Relaxed crystal structures

AlF3 (P4/nmm), relaxed in r2SCAN:
{"group": "P4/nmm", "origin": 2, "cell": {"a": 10.2, "c": 7.188}, "sites": [["Al", "2c", 0.25, 0.25, 0.0907], ["Al", "2c", 0.25, 0.25, 0.5876], ["Al", "4d", 0, 0, 0], ["Al", "8i", 0.25, 0.5864, 0.6715], ["F", "2c", 0.25, 0.25, 0.3378], ["F", "2c", 0.25, 0.25, 0.8412], ["F", "4f", 0.75, 0.25, 0.2448], ["F", "8h", 0.1267, 0.8733, 0.5], ["F", "8i", 0.25, 0.0764, 0.5887], ["F", "8j", 0.1212, 0.1212, 0.0909], ["F", "16k", 0.0516, 0.6225, 0.1629]]}

AlF3 (R-3), relaxed in r2SCAN:
{"group": "R-3", "cell": {"a": 4.858, "c": 27.059}, "sites": [["Al", "3a", 0, 0, 0], ["Al", "6c", 0, 0, 0.0919], ["Al", "3b", 0, 0, 0.5], ["F", "18f", 0.2915, 0.0322, 0.0454], ["F", "18f", 0.2673, 0.3342, 0.1285]]}

AlF2 (Imma), relaxed in r2SCAN:
{"group": "Imma", "cell": {"a": 5.016, "b": 12.855, "c": 5.083}, "sites": [["Al", "4a", 0, 0, 0], ["Al", "4e", 0, 0.25, 0.1618], ["F", "8h", 0, 0.1384, 0.9338], ["F", "8g", 0.25, 0.0182, 0.25]]}

AlF3 (P1), relaxed in r2SCAN:
{"group": "P1", "cell": {"a": 4.862, "b": 5.011, "c": 13.38, "alpha": 77.6, "beta": 80.13, "gamma": 90.96}, "sites": [["Al", "1a", 0, 0, 0], ["Al", "1a", 0.5015, 0.5026, -0.0007], ["Al", "1a", 0.3637, 0.3754, 0.2708], ["Al", "1a", 0.8637, 0.8749, 0.2711], ["Al", "1a", 0.7261, 0.75, 0.5426], ["Al", "1a", 0.2256, 0.2483, 0.542], ["Al", "1a", -0.06, -0.1761, 0.771], ["F", "1a", 0.2297, 0.303, 0.9681], ["F", "1a", 0.7758, 0.6925, 0.0341], ["F", "1a", 0.7009, 0.2019, 0.0193], ["F", "1a", 0.3015, 0.802, 0.9777], ["F", "1a", 0.0247, 0.9529, 0.1354], ["F", "1a", 0.3391, 0.424, 0.1349], ["F", "1a", 0.582, 0.6843, 0.2427], ["F", "1a", 0.1456, 0.0663, 0.299], ["F", "1a", 0.0579, 0.5698, 0.292], ["F", "1a", 0.6693, 0.1801, 0.25], ["F", "1a", 0.3877, 0.3289, 0.4066], ["F", "1a", 0.7041, 0.795, 0.4068], ["F", "1a", -0.0487, 0.0579, 0.5078], ["F", "1a", 0.4992, 0.4434, 0.575], ["F", "1a", 0.4264, -0.0504, 0.5617], ["F", "1a", 0.0267, 0.5478, 0.5239], ["F", "1a", 0.7692, 0.724, 0.6758], ["F", "1a", 0.0502, 0.1399, 0.677], ["F", "1a", 0.2237, 0.6483, 0.7703], ["F", "1a", 0.9562, 0.0272, 0.8657], ["F", "1a", 0.6824, 0.6039, 0.8659]]}

AlF3 (P-1), relaxed in r2SCAN:
{"group": "P-1", "cell": {"a": 4.754, "b": 5.031, "c": 15.154, "alpha": 89.92, "beta": 83.3, "gamma": 91.02}, "sites": [["Al", "1a", 0, 0, 0], ["Al", "1e", 0.5, 0.5, 0], ["Al", "2i", 0.91, 0.0387, 0.2295], ["Al", "2i", 0.407, 0.5373, 0.2304], ["Al", "2i", 0.1532, 0.2559, 0.4264], ["F", "2i", 0.7088, 0.7961, 0.9741], ["F", "2i", 0.1911, 0.704, 0.0217], ["F", "2i", 0.5616, 0.5295, 0.1154], ["F", "2i", 0.8476, 0.0076, 0.115], ["F", "2i", 0.124, 0.3293, 0.1987], ["F", "2i", 0.6891, 0.751, 0.2606], ["F", "2i", 0.6068, 0.2473, 0.2521], ["F", "2i", 0.2127, 0.8281, 0.2078], ["F", "2i", 1.0019, 0.0791, 0.3418], ["F", "2i", 0.2341, 0.5225, 0.3435], ["F", "2i", 0.4917, 0.2142, 0.4391], ["F", "1b", 0, 0, 0.5], ["F", "1g", 0, 0.5, 0.5]]}

AlF3 (P-1), relaxed in r2SCAN:
{"group": "P-1", "cell": {"a": 4.824, "b": 5.026, "c": 29.077, "alpha": 88.84, "beta": 86.47, "gamma": 90.5}, "sites": [["Al", "1a", 0, 0, 0], ["Al", "1e", 0.5, 0.5, 0], ["Al", "2i", 0.9542, 0.0186, 0.1202], ["Al", "2i", 0.4541, 0.5185, 0.1203], ["Al", "2i", 0.4083, 0.5378, 0.2405], ["Al", "2i", 0.9075, 0.037, 0.2403], ["Al", "2i", 0.8599, 0.0589, 0.3598], ["Al", "2i", 0.3567, 0.5568, 0.3604], ["Al", "2i", 0.1391, 0.2589, 0.4618], ["F", "2i", 0.7071, 0.7951, 0.9883], ["F", "2i", 0.1987, 0.705, 0.0108], ["F", "2i", 0.5706, 0.5127, 0.0601], ["F", "2i", 0.8834, 0.0058, 0.0601], ["F", "2i", 0.1613, 0.3136, 0.1085], ["F", "2i", 0.747, 0.7235, 0.1319], ["F", "2i", 0.6529, 0.2235, 0.131], ["F", "2i", 0.2554, 0.8135, 0.1095], ["F", "2i", 0.0256, 0.0321, 0.1803], ["F", "2i", 0.337, 0.5236, 0.1804], ["F", "2i", 0.6156, 0.832, 0.228], ["F", "2i", 0.2, 0.2427, 0.2523], ["F", "2i", 0.1072, 0.7429, 0.2513], ["F", "2i", 0.7089, 0.3321, 0.2298], ["F", "2i", 0.484, 0.5569, 0.3005], ["F", "2i", 0.7834, 0.0372, 0.3002], ["F", "2i", 0.073, 0.3473, 0.3444], ["F", "2i", 0.6405, 0.7724, 0.3752], ["F", "2i", 0.5656, 0.2694, 0.371], ["F", "2i", 0.1539, 0.8459, 0.3493], ["F", "2i", 0.9669, 0.0934, 0.4183], ["F", "2i", 0.2086, 0.5321, 0.4192], ["F", "2i", 0.4742, 0.2098, 0.468], ["F", "1b", 0, 0, 0.5], ["F", "1g", 0, 0.5, 0.5]]}

AlF3 (P-1), relaxed in r2SCAN:
{"group": "P-1", "cell": {"a": 4.828, "b": 5.018, "c": 14.676, "alpha": 78.28, "beta": 90.45, "gamma": 90.73}, "sites": [["Al", "1a", 0, 0, 0], ["Al", "1e", 0.5, 0.5, 0], ["Al", "2i", 0.999, 0.8911, 0.2422], ["Al", "2i", 0.4985, 0.3901, 0.242], ["Al", "2i", 0.2493, 1.0307, 0.4492], ["F", "2i", 0.7025, 0.8088, 0.9746], ["F", "2i", 0.2031, 0.6937, 0.0209], ["F", "2i", 0.5975, 0.4564, 0.1212], ["F", "2i", 0.9026, 0.9338, 0.1211], ["F", "2i", 0.2043, 0.1987, 0.2122], ["F", "2i", 0.7898, 0.5861, 0.2709], ["F", "2i", 0.7062, 0.0884, 0.2629], ["F", "2i", 0.2922, 0.6922, 0.2223], ["F", "2i", 1.1096, 0.8631, 0.3618], ["F", "2i", 0.3865, 0.3032, 0.362], ["F", "2i", 0.5622, 0.8324, 0.4607], ["F", "2i", -0.0641, 0.2138, 0.4606]]}

AlF3 (P-1), relaxed in r2SCAN:
{"group": "P-1", "cell": {"a": 5.023, "b": 4.833, "c": 36.111, "alpha": 86.73, "beta": 93.24, "gamma": 90.36}, "sites": [["Al", "1a", 0, 0, 0], ["Al", "1e", 0.5, 0.5, 0], ["Al", "2i", 0.5069, 0.4598, 0.097], ["Al", "2i", 0.0068, 0.9598, 0.097], ["Al", "2i", 0.0137, 0.9198, 0.1939], ["Al", "2i", 0.5136, 0.4196, 0.194], ["Al", "2i", 0.5205, 0.3805, 0.2909], ["Al", "2i", 0.0197, 0.8797, 0.2908], ["Al", "2i", 0.0256, 0.8445, 0.3871], ["Al", "2i", 0.5231, 0.3415, 0.3876], ["Al", "2i", 0.2412, 0.1345, 0.4689], ["F", "2i", 0.2028, 0.3007, 0.9908], ["F", "2i", 0.703, 0.2068, -0.0087], ["F", "2i", 0.0059, 1.0724, 0.0485], ["F", "2i", 0.5009, 0.3875, 0.0485], ["F", "2i", 0.7097, 0.7605, 0.0878], ["F", "2i", 0.304, 0.1591, 0.1062], ["F", "2i", 0.2098, 0.6667, 0.0883], ["F", "2i", 0.8039, 0.253, 0.1057], ["F", "2i", 0.5129, 0.5323, 0.1455], ["F", "2i", 1.0077, 0.8471, 0.1454], ["F", "2i", 0.2165, 0.2204, 0.1846], ["F", "2i", 0.8108, 0.6191, 0.2032], ["F", "2i", 0.7167, 0.1266, 0.1853], ["F", "2i", 0.3105, 0.7128, 0.2027], ["F", "2i", 0.0203, 0.9933, 0.2424], ["F", "2i", 0.5137, 0.3064, 0.2424], ["F", "2i", 0.7231, 0.6805, 0.281], ["F", "2i", 0.3166, 0.0799, 0.3003], ["F", "2i", 0.2236, 0.5872, 0.2822], ["F", "2i", 0.8166, 0.1723, 0.2996], ["F", "2i", 0.5318, 0.4602, 0.3393], ["F", "2i", 1.0142, 0.7605, 0.3391], ["F", "2i", 0.2304, 0.1414, 0.3747], ["F", "2i", 0.8146, 0.5505, 0.3993], ["F", "2i", 0.7327, 0.0549, 0.3786], ["F", "2i", 0.3156, 0.6309, 0.3964], ["F", "2i", 0.0559, 0.959, 0.4342], ["F", "2i", 0.4973, 0.1991, 0.4348], ["F", "2i", 0.1913, 0.4698, 0.4729], ["F", "1b", 0, 0, 0.5], ["F", "1f", 0.5, 0, 0.5]]}
